Relaxed surfaces of HgSmW2O8 (P-1)

Miller indices refer to the conventional cell with roughly a = 5.2 Å, b = 6.7 Å, c = 11.1 Å, alpha = 87.3°, beta = 94.5°, gamma = 69.9°. A slab's termination, or an adsorbate's site, needn't be the most stable one. Unless it was free, the lattice is the bulk crystal's, which may come from another functional.

A (01-1) slab (6 Hg, 48 O, 6 Sm and 12 W atoms), relaxed in r2SCAN+rVV10 with the first 46 atoms held:
72
Lattice="5.1632 0 0 -1.379 13.2044 0 0 0 34.7002" pbc="T T F"
Sm 2.204 8.463 12.774
Hg 4.323 2.23 12.913
O 3.024 10.797 12.943
O 3.729 6.643 13.02
O 0.328 9.814 13.384
W 2.118 12.155 13.82
O 0.398 4.573 14.052
O 4.273 0.537 14.186
O 3.006 4.45 14.241
W -0.503 6.051 14.408
O 0.856 7.271 14.501
O 3.278 8.794 14.909
W -0.526 10.015 15.003
O 1.239 2.324 15.225
O 1.128 11.615 15.169
O 3.736 11.493 15.359
W 2.016 3.91 15.591
O 3.806 6.252 16.026
O 0.404 9.423 16.39
Hg 1.19 0.631 16.497
O 1.11 5.268 16.467
Sm 1.93 7.602 16.636
O 3.274 3.509 16.778
O 3.157 9.108 17.922
Sm 4.501 5.015 18.064
O 0.158 7.349 18.233
Hg 0.078 11.987 18.203
O 0.864 3.195 18.31
O 2.625 6.366 18.674
W -0.748 8.707 19.11
O 2.695 1.125 19.342
O 0.14 1.002 19.531
O 0.028 10.293 19.476
W 1.794 2.603 19.698
O 3.153 3.823 19.791
O 0.412 5.347 20.199
W 1.771 6.567 20.292
O 3.425 8.167 20.459
O 2.158 12.081 20.515
O 0.87 8.045 20.649
W 4.313 0.462 20.881
O 0.94 2.804 21.316
O 2.702 5.975 21.68
O 3.407 1.82 21.757
Hg 2.108 10.387 21.787
Sm 4.227 4.154 21.926
O 1.886 9.836 7.702
O 4.126 8.374 8.72
O 1.501 7.536 9.143
W 2.595 9.3 9.142
O 3.281 10.89 9.763
O 4.387 5.876 9.99
W 0.041 7.474 10.228
O 1.25 9.422 10.658
O 3.933 8.623 11.195
Hg 4.31 4.249 11.301
Sm -0.345 10.815 11.332
O 0.913 6.959 11.715
O 0.925 12.539 12.556
O 0.343 0.078 22.144
O 0.355 5.658 22.985
Sm 1.613 1.803 23.368
Hg 2.121 8.368 23.399
O 2.498 3.995 23.505
O 0.018 3.195 24.042
W 1.227 5.143 24.473
O 2.044 6.741 24.71
O 3.15 1.727 24.937
W 3.836 3.318 25.558
O -0.233 5.082 25.557
O 2.305 4.243 25.98
O 4.545 2.781 26.999

A (011) slab (4 Hg, 32 O, 4 Sm and 8 W atoms), relaxed in r2SCAN+rVV10 with the first 18 atoms held:
48
Lattice="5.1632 0 0 3.2155 12.318 0 0 0 26.1395" pbc="T T F"
O 4.004 6.722 10.864
W 3.395 2.816 11.394
W 3.15 8.215 11.52
Hg 3.754 11.973 11.465
Sm 5.88 5.506 11.711
O 4.653 3.63 12.346
O 6.954 7.51 12.52
O 2.618 1.689 12.568
O 4.081 9.103 12.739
O 2.243 4.785 13.401
O 4.532 6.379 13.62
O 3.705 12.199 13.571
O 6.833 10.258 13.794
Sm 5.606 8.382 14.428
W 3.173 5.674 14.62
Hg 2.569 1.915 14.674
W 2.929 11.073 14.746
O 2.319 7.167 15.276
O 5.294 2.003 7.764
O 2.137 3.891 8.001
O 4.683 7.394 8.04
O 6.599 9.541 8.052
Sm 3.338 5.589 8.868
W 0.938 2.929 8.956
W 5.774 8.36 9.079
Hg 7.943 11.2 9.171
O 5.097 4.409 9.608
O 6.758 6.9 9.718
O 1.914 1.858 10.028
O 4.593 9.173 10.142
O 4.48 1.921 10.331
O 7.219 9.281 10.6
O 2.481 4.306 10.729
O 3.842 9.583 15.41
O 4.267 4.607 15.539
O 7.007 11.967 15.808
O 1.73 4.715 15.998
O 4.409 12.031 16.112
O 4.728 6.988 16.421
O 6.389 9.479 16.532
Hg 3.543 2.688 16.969
W 5.713 5.529 17.06
W 5.385 10.959 17.184
Sm 2.985 8.299 17.271
O 4.888 4.347 18.087
O 6.803 6.494 18.1
O 4.186 9.997 18.139
O 6.192 11.885 18.376

A (01-2) slab (6 Hg, 48 O, 6 Sm and 12 W atoms), relaxed in r2SCAN+rVV10 with the first 30 atoms held:
72
Lattice="5.1632 0 0 1.4869 17.4723 0 0 0 27.5094" pbc="T T F"
O 2.817 0.656 11.427
Sm 2.498 14.034 11.467
O 1.432 9.326 11.728
O 6.136 15.843 11.784
Sm 5.07 11.136 12.045
O 3.264 7.041 12.084
O 0.708 6.867 12.228
O 4.105 4.543 12.522
W 2.363 8.342 12.871
O 5.89 13.309 12.912
O 3.194 12.238 13.035
O 3.726 15.08 13.149
Hg 4.056 2.544 13.222
O 3.722 9.477 13.33
W 4.882 5.944 13.35
O 0.98 10.805 14.18
W 4.984 14.338 14.159
Hg 4.323 0.266 14.288
O 0.977 5.202 14.361
O 1.508 8.044 14.475
O 3.976 6.972 14.597
W 2.34 11.94 14.638
O 5.76 15.739 14.988
O 3.994 13.415 15.281
O 1.438 13.241 15.425
Sm 4.796 9.146 15.464
O 3.729 4.439 15.726
O 3.27 10.955 15.782
Sm 2.204 6.248 16.043
O 0.398 2.154 16.082
O 4.385 14.38 7.72
O 6.104 11.917 8.083
O 3.544 11.903 8.234
Sm 2.818 16.032 8.357
O 1.86 9.414 8.575
O 1.983 0.681 8.795
W 5.209 13.233 8.826
O 5.947 16.904 8.958
O 5.341 2.784 9.059
Hg 1.965 7.459 9.331
W 2.603 10.88 9.323
O 1.5 14.29 9.287
W 1.233 1.819 10.011
Hg 2.164 5.097 10.238
O 3.889 10.15 10.314
O 3.807 15.709 10.283
O 4.426 12.976 10.472
O 1.711 11.836 10.62
W 5.252 16.873 10.644
O 2.211 3.131 10.877
O 0.141 0.858 11.053
O 3.075 1.952 16.456
O 2.491 17.151 16.632
W 4.614 3.409 16.866
O 2.991 8.445 16.889
O 5.439 7.306 17.037
O 0.896 4.573 17.227
O 5.977 10.132 17.196
Hg 2.538 15.185 17.271
W 1.982 0.99 17.498
O 3.202 5.992 18.222
W 2.099 9.401 18.186
Hg 2.737 12.823 18.179
O 3.038 0.025 18.451
O 3.918 3.378 18.551
O 1.232 2.128 18.714
W 4.657 7.048 18.683
O 2.842 10.867 18.935
Sm 1.884 4.249 19.153
O 1.158 8.379 19.275
O 3.762 8.364 19.426
O 5.481 5.901 19.789
